Relaxed structures from a DFT study of interstitial H near the interface of amorphous HfO2 on amorphous SiO2

They can include metastable forms and reference structures, such as a clean host or a free molecule. Learned potentials proposed many of the starting structures, and made any amorphous part.

A periodic cell (HHf40O150Si35, charge +1), relaxed in r2SCAN:
226
Lattice="11 0 0 0 11 0 0 0 24.3671" pbc="T T T"
O 3.996 5.838 0.006
O 7.029 3.651 0.054
Hf 8 7.36 0.122
Si 8.043 2.373 0.17
Hf 3.266 10.792 0.308
O 1.089 3.305 0.549
O 0.874 8.6 0.529
O 7.115 1.227 0.941
Hf 4.325 7.606 0.926
O 9.321 2.824 1.09
Hf 10.534 4.695 1.117
O 6.229 8.048 1.202
Hf 10.779 10.202 1.18
O 1.481 0.278 1.327
H 4.744 3.971 1.327
O 9.062 8.726 1.366
O 8.664 5.858 1.489
Hf 7.333 10.095 1.488
O 3.454 9.361 1.879
O 9.183 0.173 2.013
O 3.939 0.99 1.952
Hf 2.141 2.176 2.085
O 4.61 3.58 2.206
O 0.605 5.94 2.25
O 3.433 6.779 2.517
Hf 5.786 1.866 2.696
O 5.855 10.766 2.893
O 7.455 2.981 3.025
O 0.196 9.143 2.965
O 0.324 1.927 3.102
Hf 9.277 1.92 3.134
O 2.167 3.918 3.132
O 9.838 4.165 3.224
Hf 1.621 7.686 3.242
Hf 7.878 4.993 3.261
O 7.558 9.1 3.265
Hf 9.357 8.275 3.42
Hf 3.713 10.526 3.548
Hf 3.889 5.104 3.681
O 5.97 5.492 3.673
O 2.5 1.056 3.973
Hf 0.438 5.005 4.244
O 8.156 0.572 4.339
O 8.374 6.66 4.345
O 10.919 7.107 4.394
O 2.732 8.845 4.466
O 5.247 1.725 4.556
O 2.163 6.076 4.656
Hf 6.696 10.018 4.852
Hf 1.058 1.839 5.134
O 9.944 2.235 5.219
O 4.718 10.185 5.223
O 3.929 3.922 5.341
O 9.238 9.071 5.309
O 7.657 4.415 5.449
O 4.422 6.322 5.548
O 6.137 8.131 5.453
O 1.304 3.801 5.626
Hf 6.482 6.169 5.729
O 0.252 0.073 5.773
O 10.222 5.253 5.977
Hf 9.15 0.31 6.102
Hf 4.093 8.378 6.131
Hf 9.815 7.236 6.204
Hf 4.419 2.205 6.352
Hf 9.098 3.596 6.586
Hf 2.746 5.157 6.585
O 2.429 1.617 6.679
O 7.256 10.633 6.686
O 8.043 6.755 7.049
O 0.447 7.971 7.122
O 8.336 1.821 7.166
O 2.729 9.703 7.361
Hf 0.755 9.995 7.37
O 4.864 0.558 7.529
O 3.173 6.996 7.474
O 5.894 2.884 7.578
O 9.722 10.304 7.811
O 0.012 3.054 7.936
O 3.403 3.675 7.927
O 5.062 8.749 7.879
O 1.252 5.467 7.998
O 5.825 5.758 8.015
Hf 6.733 0.982 8.237
O 8.792 4.229 8.489
Hf 1.811 2.222 8.557
O 0.819 0.475 8.753
Hf 1.675 7.363 8.8
Hf 7.788 6.035 8.941
Hf 4.011 10.319 8.949
Hf 5.089 4.001 9.231
Hf 10.811 4.61 9.226
O 9.796 6.483 9.219
Hf 4.888 7.352 9.313
O 3.322 1.249 9.505
O 0.429 8.925 9.521
O 6.081 10.441 9.588
O 8.408 1.152 9.66
O 3.176 8.464 9.663
O 6.925 7.603 9.772
Hf 10.012 10.85 9.776
O 3.791 5.765 9.908
O 5.95 2.204 10.034
O 6.842 4.645 10.177
O 1.362 3.508 10.265
O 1.062 6.238 10.483
Hf 7.95 2.939 10.585
O 9.047 9.259 10.649
O 9.828 3.704 10.888
Hf 10.4 7.677 10.863
O 3.972 3.619 11.001
Hf 7.031 9.337 10.997
O 10.78 0.893 11.213
O 5.113 8.3 11.271
O 3.884 10.556 11.254
Hf 4.176 1.643 11.395
Hf 2.593 5.049 11.462
O 8.969 6.623 11.847
Hf 0.249 2.618 11.922
O 7.349 10.889 12.142
Si 4.173 9.273 12.194
O 2.351 1.874 12.325
O 7.827 2.446 12.442
O 0.347 7.913 12.541
O 5.419 1.538 12.896
Si 6.989 1.177 13.04
O 1.058 4.353 12.959
O 3.5 5.897 12.994
O 7.261 8.184 12.954
O 2.923 8.668 13.014
Si 8.395 7.025 13.283
O 5.226 9.713 13.384
Si 1.856 1.424 13.842
O 0.334 1.929 13.803
O 1.989 10.852 13.985
O 7.713 5.817 14.102
Si 0.058 7.622 14.096
Si 6.178 8.65 14.139
O 9.684 4.162 14.247
O 9.45 7.77 14.27
Si 0.276 4.583 14.418
Si 4.338 6.023 14.368
O 5.378 7.289 14.413
Si 2.306 9.343 14.371
O 7.425 0.903 14.569
O 5.079 4.59 14.584
O 0.46 6.165 14.623
O 2.829 2.158 14.878
O 0.954 8.67 14.923
Si 8.416 4.746 15.106
O 7.07 9.366 15.281
O 3.4 9.288 15.556
O 7.248 3.78 15.709
O 3.491 6.273 15.746
Si 7.689 10.837 15.731
O 0.749 3.92 15.809
Si 5.631 3.885 15.944
O 9.249 10.916 16.197
O 4.984 2.426 16.255
Si 3.43 1.988 16.369
O 9.109 5.478 16.368
O 0.344 1.458 16.804
O 3.116 0.505 16.901
Si 3.384 9.932 17.038
O 6.891 0.247 17.065
Si 0.941 2.964 17.094
O 5.108 4.803 17.196
Si 4.234 6.184 17.195
O 2.543 2.93 17.349
Si 10.052 0.664 17.401
O 5.348 7.333 17.452
O 4.803 9.826 17.719
Si 8.95 5.713 17.949
O 2.392 9.072 17.98
O 9.2 1.8 18.219
Si 6.205 10.357 18.202
O 3.132 6.467 18.35
O 7.641 6.534 18.268
O 0.211 3.472 18.456
O 10.228 6.543 18.463
O 10.432 10.569 18.537
Si 6.455 7.505 18.62
O 7.035 9.019 18.591
O 8.753 4.322 18.733
Si 9.738 3.098 19.04
Si 2.619 7.861 19.042
O 6.019 0.27 19.5
O 1.233 7.562 19.746
Si 10.681 7.225 19.845
Si 9.956 10.208 20.044
O 5.894 7.094 20.091
O 3.643 8.365 20.213
O 9.894 8.604 20.18
O 8.502 10.809 20.404
Si 7.083 0.529 20.663
O 9.729 2.88 20.665
O 7.256 2.119 20.784
O 10.422 6.185 21.071
Si 4.731 7.567 21.112
O 0.026 10.87 21.083
Si 8.412 2.868 21.614
O 3.947 6.316 21.793
O 6.42 0.004 22.027
O 7.841 4.329 22.002
O 5.432 8.536 22.233
O 1.012 7.533 22.546
Si 0.468 0.3 22.564
O 1.012 1.845 22.597
Si 10.62 6.628 22.616
O 5.202 4.203 22.664
O 2.587 4.127 22.82
Si 3.89 5.136 22.912
O 8.606 2.066 23.036
Si 6.114 9.79 23.004
O 1.776 10.275 22.983
Si 6.7 4.606 23.122
O 9.393 7.513 23.13
Si 1.912 2.831 23.54
O 6.772 6.138 23.549
Si 1.652 8.636 23.497
O 10.725 5.39 23.666
O 10.417 10.925 23.706
O 3.229 8.561 23.841
O 7.464 9.384 23.827
O 3.019 1.863 24.244
O 5.183 10.374 24.212

A periodic cell (HHf40O150Si35, net moment 1 μB), relaxed in r2SCAN:
226
Lattice="11 0 0 0 11 0 0 0 24.3671" pbc="T T T"
O 7.035 3.703 0.075
Si 7.99 2.384 0.191
Hf 8.05 7.355 0.169
Hf 3.348 10.79 0.193
O 1.209 3.282 0.572
O 0.825 8.74 0.615
O 7.017 1.27 0.925
Hf 4.344 7.621 0.902
O 9.305 2.807 1.085
O 1.669 0.284 1.249
Hf 10.597 4.615 1.161
O 6.262 8.009 1.235
O 9.044 8.719 1.415
Hf 10.839 10.438 1.418
O 8.726 5.832 1.505
Hf 7.264 10.087 1.485
O 4.007 0.906 1.857
O 3.462 9.295 1.866
O 9.002 0.15 1.99
Hf 2.251 2.113 2.061
O 0.662 5.87 2.285
O 4.163 3.391 2.524
O 3.456 6.719 2.47
Hf 5.659 1.966 2.699
O 0.156 1.362 2.886
O 5.843 10.805 2.934
O 7.379 3.024 2.979
O 0.202 9.155 3.026
Hf 9.238 1.885 3.112
O 9.823 4.124 3.236
Hf 7.912 4.978 3.232
Hf 1.63 7.642 3.204
O 7.539 9.137 3.31
O 1.504 3.447 3.407
Hf 9.338 8.291 3.418
Hf 3.736 10.463 3.489
O 5.991 5.513 3.643
Hf 4.021 5.104 3.675
O 2.549 1.013 3.906
Hf 0.399 4.988 4.334
O 8.359 6.673 4.348
O 8.175 0.599 4.37
O 10.927 7.105 4.402
O 2.759 8.763 4.454
O 5.362 1.702 4.632
O 2.203 5.983 4.583
Hf 6.676 10.103 4.856
Hf 1.132 1.969 4.994
O 10.012 2.316 5.165
O 4.686 10.183 5.218
O 3.89 3.891 5.318
O 9.281 9.101 5.319
O 7.66 4.427 5.452
O 6.154 8.173 5.454
O 4.486 6.293 5.576
O 0.299 0.155 5.689
Hf 6.551 6.224 5.718
O 1.287 3.874 5.822
O 10.194 5.298 6.034
Hf 9.213 0.33 6.076
Hf 4.125 8.373 6.125
Hf 9.841 7.302 6.218
Hf 4.463 2.21 6.341
O 2.438 1.643 6.61
Hf 9.104 3.61 6.58
Hf 2.764 5.158 6.584
O 7.306 10.644 6.703
O 8.064 6.804 7.07
O 0.473 8.034 7.132
O 8.39 1.827 7.153
Hf 0.834 10.075 7.243
O 2.785 9.72 7.342
O 3.158 7.027 7.448
O 4.897 0.564 7.531
O 5.934 2.891 7.59
O 9.808 10.31 7.768
O 3.436 3.691 7.933
O 5.09 8.746 7.889
O 0.008 3.048 7.999
O 1.267 5.503 8.034
O 5.847 5.773 8.054
Hf 6.78 0.977 8.225
Hf 1.837 2.248 8.496
O 8.805 4.245 8.485
O 0.895 0.467 8.695
Hf 1.681 7.409 8.799
Hf 4.033 10.339 8.94
Hf 7.803 6.039 8.952
Hf 5.123 4.009 9.233
Hf 10.831 4.628 9.232
O 9.801 6.495 9.26
Hf 4.912 7.37 9.33
O 3.337 1.275 9.494
O 8.442 1.122 9.649
O 0.434 8.941 9.585
O 6.105 10.447 9.59
O 3.195 8.487 9.662
Hf 10.096 10.804 9.737
O 6.944 7.599 9.812
O 3.807 5.784 9.914
O 5.974 2.204 10.046
O 6.879 4.633 10.191
O 1.397 3.535 10.267
O 1.083 6.272 10.505
Hf 7.982 2.914 10.575
O 9.066 9.268 10.656
O 9.847 3.705 10.893
Hf 10.418 7.677 10.898
O 4.002 3.638 11.005
Hf 7.059 9.356 10.996
O 10.838 0.903 11.15
O 5.13 8.324 11.29
O 3.898 10.579 11.255
Hf 4.203 1.664 11.381
Hf 2.604 5.065 11.444
Hf 0.282 2.62 11.89
O 8.987 6.642 11.915
Si 4.185 9.301 12.199
O 7.348 10.89 12.171
O 2.379 1.888 12.331
O 7.851 2.439 12.44
O 0.359 7.934 12.579
O 5.43 1.562 12.905
O 1.045 4.359 12.964
O 3.496 5.911 12.995
O 7.271 8.217 12.992
O 2.933 8.693 13.017
Si 6.997 1.191 13.051
Si 8.406 7.065 13.338
O 5.218 9.744 13.406
Si 1.861 1.439 13.836
O 0.335 1.926 13.777
O 1.992 10.868 14.004
Si 0.069 7.635 14.129
O 7.719 5.874 14.182
Si 6.168 8.679 14.155
O 9.66 4.175 14.258
O 9.464 7.815 14.321
Si 0.257 4.583 14.414
Si 4.327 6.048 14.366
O 5.364 7.316 14.417
Si 2.319 9.358 14.378
O 7.43 0.926 14.588
O 5.077 4.621 14.598
O 0.444 6.165 14.643
O 2.809 2.187 14.888
O 0.984 8.669 14.954
Si 8.42 4.768 15.147
O 7.039 9.395 15.317
O 3.413 9.314 15.568
O 3.47 6.297 15.74
O 7.234 3.818 15.751
O 0.718 3.905 15.807
Si 7.654 10.866 15.765
Si 5.615 3.923 15.966
O 4.954 2.469 16.279
O 9.202 10.919 16.271
Si 3.401 2.022 16.381
O 9.159 5.449 16.413
O 3.096 0.533 16.903
O 0.302 1.461 16.852
Si 3.361 9.961 17.046
O 6.826 0.301 17.077
Si 0.897 2.974 17.11
O 5.08 4.843 17.212
Si 4.205 6.223 17.192
O 2.5 2.945 17.367
O 5.317 7.375 17.439
Si 10.007 0.681 17.465
O 4.762 9.856 17.759
Si 8.949 5.742 17.979
O 2.355 9.105 17.977
O 9.146 1.836 18.245
O 7.631 6.587 18.184
Si 6.167 10.397 18.221
O 3.097 6.508 18.341
O 0.16 3.502 18.463
O 10.21 6.574 18.527
Si 6.447 7.546 18.586
O 7.02 9.063 18.565
O 10.387 10.611 18.626
O 8.714 4.37 18.79
Si 2.603 7.903 19.047
Si 9.692 3.13 19.07
O 5.962 0.285 19.536
O 1.229 7.62 19.783
Si 10.685 7.246 19.909
O 5.911 7.127 20.061
Si 9.893 10.222 20.126
O 3.662 8.402 20.185
O 9.879 8.614 20.25
O 8.411 10.778 20.435
Si 7.019 0.536 20.711
O 9.682 2.888 20.686
O 7.208 2.122 20.816
O 10.488 6.177 21.117
Si 4.732 7.572 21.082
O 10.883 10.918 21.206
Si 8.367 2.882 21.643
O 3.94 6.3 21.69
O 7.817 4.351 22.014
O 6.35 10.995 22.072
O 5.42 8.515 22.233
H 3.916 0.239 22.297
O 0.994 1.878 22.614
Si 0.407 0.346 22.666
O 5.2 4.244 22.664
Si 10.666 6.578 22.681
O 1.034 7.506 22.669
O 2.586 4.139 22.768
Si 3.874 5.165 22.865
Si 6.158 9.725 23.025
O 1.696 10.284 22.972
O 8.553 2.068 23.051
Si 6.687 4.649 23.152
O 9.424 7.45 23.162
Si 1.971 2.83 23.513
O 6.768 6.18 23.571
Si 1.59 8.69 23.585
O 10.767 5.321 23.706
O 3.197 8.642 23.843
O 7.531 9.332 23.786
O 10.433 0.056 23.892
O 3.119 1.844 24.108
O 3.923 5.945 24.271
O 5.308 10.233 24.334

A periodic cell (HHf40O150Si35, charge -1), relaxed in r2SCAN:
226
Lattice="11 0 0 0 11 0 0 0 24.3671" pbc="T T T"
Si 8.006 2.4 0.096
Hf 8.055 7.339 0.118
Hf 3.38 10.799 0.237
O 1.203 3.262 0.566
O 0.861 8.74 0.618
O 7 1.359 0.878
Hf 4.335 7.606 0.929
O 9.25 2.831 1.083
Hf 10.563 4.624 1.171
O 6.257 7.967 1.172
O 1.698 0.247 1.276
O 8.687 5.749 1.381
O 9.039 8.665 1.412
Hf 10.856 10.402 1.44
Hf 7.264 10.097 1.476
O 8.988 0.142 1.917
O 4.033 0.965 1.867
H 6.268 4.022 1.915
O 3.587 9.354 1.881
Hf 2.212 2.113 2.093
O 0.592 5.89 2.326
O 3.959 3.418 2.538
O 3.386 6.735 2.478
Hf 5.659 2.162 2.599
O 0.177 1.296 2.875
O 5.922 10.871 2.928
Hf 7.731 4.793 3.023
O 0.151 9.096 3.042
Hf 9.256 1.817 3.112
O 9.763 4.122 3.207
O 7.483 2.798 3.324
Hf 1.595 7.638 3.289
O 7.513 9.089 3.269
O 1.394 3.428 3.424
Hf 9.271 8.173 3.411
Hf 3.821 10.552 3.493
Hf 3.95 5.115 3.677
O 5.91 5.517 3.681
O 2.539 1.025 3.929
O 8.239 6.549 4.175
Hf 0.305 4.966 4.347
O 8.308 0.445 4.371
O 5.252 1.766 4.539
O 10.884 7.082 4.482
O 2.78 8.792 4.455
O 2.151 5.975 4.606
Hf 6.724 10.082 4.833
Hf 1.119 1.976 5.016
O 10.001 2.316 5.179
O 4.734 10.216 5.224
O 3.856 3.917 5.34
O 9.205 8.982 5.334
O 6.152 8.194 5.434
O 7.525 4.384 5.534
Hf 6.559 6.226 5.58
O 4.466 6.324 5.583
O 0.298 0.142 5.702
O 1.257 3.881 5.839
Hf 9.223 0.322 6.12
O 10.127 5.278 6.058
Hf 4.143 8.392 6.115
Hf 4.462 2.214 6.295
Hf 9.856 7.303 6.301
Hf 9.009 3.614 6.544
O 2.444 1.649 6.615
Hf 2.744 5.179 6.589
O 7.31 10.643 6.708
O 8.026 6.772 7.038
O 8.387 1.813 7.172
O 0.512 8.041 7.163
Hf 0.87 10.078 7.247
O 2.818 9.747 7.325
O 4.896 0.574 7.524
O 3.162 7.043 7.469
O 5.92 2.885 7.594
O 9.831 10.253 7.778
O 5.101 8.748 7.898
O 0.028 3.015 8.044
O 3.418 3.709 7.953
O 1.248 5.512 8.034
O 5.786 5.756 8.147
Hf 6.77 0.972 8.22
Hf 1.856 2.255 8.499
O 8.796 4.221 8.488
O 0.914 0.452 8.708
Hf 1.7 7.395 8.837
Hf 7.771 6.016 8.919
Hf 4.041 10.347 8.932
Hf 5.117 4.002 9.222
Hf 10.819 4.616 9.216
O 9.78 6.503 9.208
Hf 4.903 7.368 9.324
O 3.353 1.281 9.509
O 8.452 1.098 9.65
O 0.443 8.923 9.619
O 6.109 10.445 9.586
O 3.193 8.521 9.667
Hf 10.112 10.786 9.74
O 6.947 7.587 9.807
O 3.723 5.832 9.936
O 5.981 2.19 10.054
O 6.886 4.609 10.199
O 1.406 3.537 10.281
O 1.038 6.245 10.513
Hf 7.994 2.902 10.56
O 9.065 9.256 10.655
O 9.853 3.701 10.896
Hf 10.398 7.648 10.88
O 4.015 3.652 11.013
Hf 7.059 9.345 10.975
O 10.841 0.888 11.162
O 5.135 8.322 11.291
O 3.922 10.592 11.27
Hf 4.232 1.673 11.381
Hf 2.593 5.059 11.448
Hf 0.29 2.614 11.877
O 8.974 6.606 11.901
Si 4.19 9.3 12.195
O 7.34 10.861 12.18
O 2.393 1.886 12.323
O 7.879 2.412 12.43
O 0.346 7.899 12.568
O 5.453 1.562 12.919
Si 7.017 1.175 13.049
O 1.038 4.353 12.966
O 3.489 5.892 13.021
O 7.264 8.191 12.977
O 2.922 8.687 12.988
Si 8.396 7.037 13.319
O 5.209 9.725 13.422
Si 1.872 1.43 13.82
O 0.35 1.928 13.774
O 1.98 10.857 13.991
Si 0.059 7.611 14.116
Si 6.174 8.659 14.147
O 7.711 5.845 14.165
O 9.667 4.163 14.286
O 9.453 7.782 14.307
Si 2.304 9.344 14.349
Si 0.266 4.57 14.416
Si 4.337 6.029 14.378
O 5.373 7.298 14.426
O 7.469 0.906 14.585
O 5.094 4.603 14.609
O 0.447 6.152 14.656
O 2.841 2.154 14.873
O 0.968 8.66 14.931
Si 8.424 4.77 15.152
O 7.066 9.37 15.299
O 3.401 9.284 15.533
Si 7.704 10.831 15.746
O 7.256 3.805 15.763
O 0.752 3.886 15.797
O 3.497 6.273 15.765
Si 5.637 3.894 15.967
O 9.262 10.861 16.236
O 4.997 2.426 16.256
Si 3.445 1.985 16.358
O 9.136 5.501 16.405
O 0.364 1.415 16.813
O 3.144 0.502 16.892
Si 3.397 9.927 17.01
O 6.904 0.257 17.078
Si 0.949 2.932 17.079
O 5.088 4.787 17.227
Si 4.24 6.184 17.211
O 2.551 2.915 17.342
Si 10.068 0.632 17.426
O 5.382 7.305 17.453
O 4.827 9.8 17.663
Si 8.985 5.717 17.991
O 2.397 9.086 17.956
O 9.197 1.796 18.173
Si 6.206 10.348 18.195
O 7.679 6.54 18.311
O 0.22 3.452 18.434
O 3.138 6.493 18.358
O 10.264 6.526 18.532
Si 6.475 7.501 18.631
O 7.046 9.016 18.575
O 10.451 10.591 18.613
O 8.77 4.308 18.733
Si 9.748 3.074 19.017
Si 2.637 7.897 19.042
O 5.976 0.236 19.504
O 1.261 7.618 19.77
Si 10.723 7.226 19.909
O 5.903 7.105 20.095
Si 9.937 10.203 20.112
O 3.69 8.428 20.165
O 9.907 8.593 20.219
O 8.445 10.754 20.378
O 9.752 2.814 20.622
Si 7.05 0.506 20.665
O 7.261 2.09 20.739
O 10.537 6.175 21.129
Si 4.726 7.595 21.1
O 10.912 10.884 21.213
Si 8.426 2.849 21.563
O 3.887 6.356 21.713
O 7.875 4.344 21.81
O 6.397 0.002 22.038
O 5.417 8.558 22.22
O 5.237 4.304 22.503
O 1.007 1.88 22.6
Si 0.45 0.338 22.669
Si 10.714 6.597 22.694
O 1.081 7.53 22.661
O 2.626 4.133 22.788
Si 3.906 5.174 22.848
Si 6.75 4.687 22.943
O 8.637 2.054 22.978
Si 6.181 9.753 23.01
O 1.762 10.297 22.97
O 9.481 7.487 23.158
O 6.853 6.217 23.358
Si 1.989 2.819 23.518
Si 1.631 8.706 23.591
O 10.817 5.343 23.715
O 7.544 9.339 23.772
O 10.489 0.035 23.901
O 3.233 8.641 23.871
O 3.133 1.81 24.07
O 7.114 3.717 24.183
O 4.011 5.92 24.271
O 5.338 10.303 24.296

A periodic cell (HHf40O150Si35, charge +1), relaxed in r2SCAN:
226
Lattice="11 0 0 0 11 0 0 0 24.3671" pbc="T T T"
O 7 3.659 0.123
Hf 3.358 10.803 0.124
Si 7.99 2.357 0.195
Hf 8.029 7.322 0.207
O 1.342 3.229 0.52
H 3.095 5.339 0.498
O 0.952 8.663 0.738
O 7.025 1.23 0.912
Hf 4.399 7.707 0.891
O 9.317 2.773 1.078
Hf 10.579 4.574 1.141
O 1.685 0.284 1.181
O 6.284 8.049 1.302
O 9.044 8.668 1.42
Hf 10.858 10.439 1.447
O 8.746 5.768 1.476
Hf 7.276 10.086 1.487
O 3.981 0.939 1.801
O 3.555 9.289 1.814
O 9.014 0.126 1.998
Hf 2.204 2.075 2.109
O 0.697 5.815 2.226
O 3.476 6.662 2.326
O 4.153 3.418 2.505
Hf 5.646 1.975 2.681
O 0.159 1.307 2.815
O 5.825 10.815 2.908
O 7.389 3.002 2.966
Hf 9.244 1.869 3.123
Hf 1.6 7.632 3.109
O 0.198 9.177 3.05
O 9.838 4.101 3.226
Hf 7.927 4.954 3.26
O 7.55 9.177 3.329
O 1.465 3.396 3.42
Hf 9.334 8.312 3.442
Hf 3.74 10.45 3.471
O 6.016 5.528 3.629
Hf 4.05 5.122 3.683
O 2.533 0.977 3.913
Hf 0.42 4.976 4.317
O 8.372 6.685 4.335
O 10.941 7.088 4.343
O 2.799 8.724 4.341
O 8.181 0.605 4.374
O 2.228 5.974 4.51
O 5.356 1.702 4.609
Hf 6.656 10.134 4.861
Hf 1.153 1.955 5.052
O 10.041 2.299 5.15
O 4.661 10.195 5.205
O 3.902 3.888 5.295
O 9.316 9.1 5.337
O 7.687 4.435 5.432
O 6.151 8.19 5.437
O 4.501 6.293 5.561
O 0.317 0.147 5.73
Hf 6.57 6.246 5.724
O 1.309 3.886 5.815
O 10.213 5.291 6.003
Hf 9.226 0.312 6.084
Hf 4.118 8.375 6.111
Hf 9.867 7.286 6.208
Hf 4.482 2.22 6.345
O 2.46 1.658 6.624
Hf 9.129 3.601 6.584
Hf 2.78 5.153 6.581
O 7.308 10.646 6.697
O 8.404 1.824 7.141
O 8.088 6.817 7.059
O 0.491 8.015 7.118
O 2.789 9.732 7.317
Hf 0.828 10.055 7.295
O 3.145 7.033 7.409
O 4.913 0.571 7.517
O 5.955 2.9 7.579
O 9.797 10.319 7.788
O 3.46 3.698 7.917
O 5.092 8.741 7.866
O 0.013 3.052 7.973
O 1.286 5.487 8.028
O 5.871 5.789 8.033
Hf 6.791 0.989 8.23
Hf 1.844 2.253 8.519
O 8.816 4.259 8.467
O 0.895 0.482 8.717
Hf 1.699 7.393 8.797
Hf 7.822 6.055 8.949
Hf 4.047 10.343 8.927
Hf 5.138 4.02 9.229
Hf 10.838 4.628 9.227
O 9.825 6.501 9.237
Hf 4.93 7.379 9.327
O 3.355 1.278 9.481
O 0.454 8.942 9.548
O 8.45 1.147 9.649
O 3.208 8.49 9.638
O 6.111 10.45 9.577
O 6.959 7.617 9.797
Hf 10.085 10.834 9.754
O 3.816 5.793 9.892
O 5.987 2.216 10.034
O 6.89 4.652 10.182
O 1.399 3.528 10.258
O 1.093 6.266 10.497
Hf 7.981 2.931 10.591
O 9.08 9.281 10.655
O 9.852 3.712 10.884
Hf 10.432 7.689 10.882
O 4.008 3.644 10.987
Hf 7.068 9.364 10.999
O 10.838 0.909 11.173
O 3.904 10.583 11.244
O 5.137 8.332 11.279
Hf 4.2 1.668 11.382
Hf 2.612 5.068 11.442
Hf 0.282 2.631 11.905
O 8.991 6.652 11.876
Si 4.195 9.308 12.196
O 7.357 10.912 12.15
O 2.384 1.899 12.33
O 7.849 2.458 12.451
O 0.375 7.93 12.561
O 5.431 1.568 12.896
Si 6.998 1.199 13.05
O 1.062 4.365 12.963
O 3.507 5.922 12.977
O 7.282 8.223 12.974
O 2.948 8.7 13.022
Si 8.415 7.063 13.307
O 5.237 9.751 13.395
Si 1.873 1.45 13.842
O 0.344 1.93 13.784
O 2.024 10.881 14.007
O 7.721 5.865 14.134
Si 0.081 7.638 14.114
Si 6.181 8.679 14.145
O 9.673 4.183 14.235
O 9.474 7.805 14.292
Si 0.268 4.593 14.415
Si 4.334 6.054 14.354
O 5.376 7.317 14.4
Si 2.333 9.367 14.384
O 7.427 0.921 14.582
O 5.073 4.623 14.587
O 0.465 6.174 14.636
O 2.812 2.21 14.892
O 0.985 8.684 14.937
Si 8.419 4.769 15.114
O 7.052 9.386 15.31
O 3.415 9.315 15.586
O 7.235 3.822 15.726
O 3.473 6.311 15.723
O 0.71 3.913 15.813
Si 7.644 10.865 15.763
Si 5.617 3.932 15.957
O 4.951 2.485 16.287
O 9.183 10.932 16.288
Si 3.398 2.037 16.386
O 9.149 5.469 16.375
O 3.095 0.544 16.897
O 0.287 1.471 16.866
O 6.784 0.294 17.055
Si 0.886 2.983 17.118
Si 3.348 9.973 17.061
O 5.091 4.865 17.199
Si 4.212 6.243 17.173
O 2.49 2.952 17.376
O 5.329 7.396 17.407
Si 9.998 0.685 17.479
O 4.727 9.864 17.822
Si 8.95 5.748 17.943
O 2.331 9.119 17.987
O 7.664 6.636 18.169
Si 6.145 10.417 18.23
O 9.142 1.828 18.285
O 3.107 6.528 18.329
O 0.143 3.515 18.469
O 10.237 6.538 18.5
Si 6.451 7.559 18.56
O 6.998 9.085 18.591
O 10.382 10.594 18.621
O 8.685 4.375 18.746
Si 2.588 7.909 19.042
Si 9.672 3.152 19.07
O 5.979 0.336 19.526
O 1.221 7.614 19.793
Si 10.677 7.223 19.885
O 5.893 7.09 20.019
Si 9.875 10.183 20.107
O 3.642 8.381 20.205
O 9.831 8.571 20.213
O 8.422 10.801 20.44
Si 7.029 0.561 20.71
O 9.652 2.967 20.698
O 7.195 2.152 20.85
O 10.491 6.146 21.093
Si 4.745 7.56 21.053
O 10.892 10.807 21.207
Si 8.348 2.93 21.664
O 3.97 6.279 21.714
O 7.776 4.391 22.094
O 6.364 10.981 22.059
O 5.464 8.473 22.204
O 0.893 1.79 22.629
O 2.54 4.025 22.621
Si 0.377 0.235 22.672
O 5.168 4.181 22.702
Si 3.809 5.035 22.718
Si 10.626 6.511 22.664
O 0.955 7.488 22.726
Si 6.187 9.701 22.989
O 1.698 10.212 23.009
O 8.562 2.09 23.055
O 9.326 7.302 23.142
Si 6.637 4.634 23.234
Si 1.979 2.701 23.422
Si 1.602 8.624 23.636
O 10.781 5.248 23.678
O 6.576 6.149 23.747
O 3.196 1.697 23.791
O 3.223 8.54 23.787
O 7.535 9.297 23.788
O 10.406 10.902 23.892
O 3.661 5.793 24.226
O 5.287 10.172 24.277
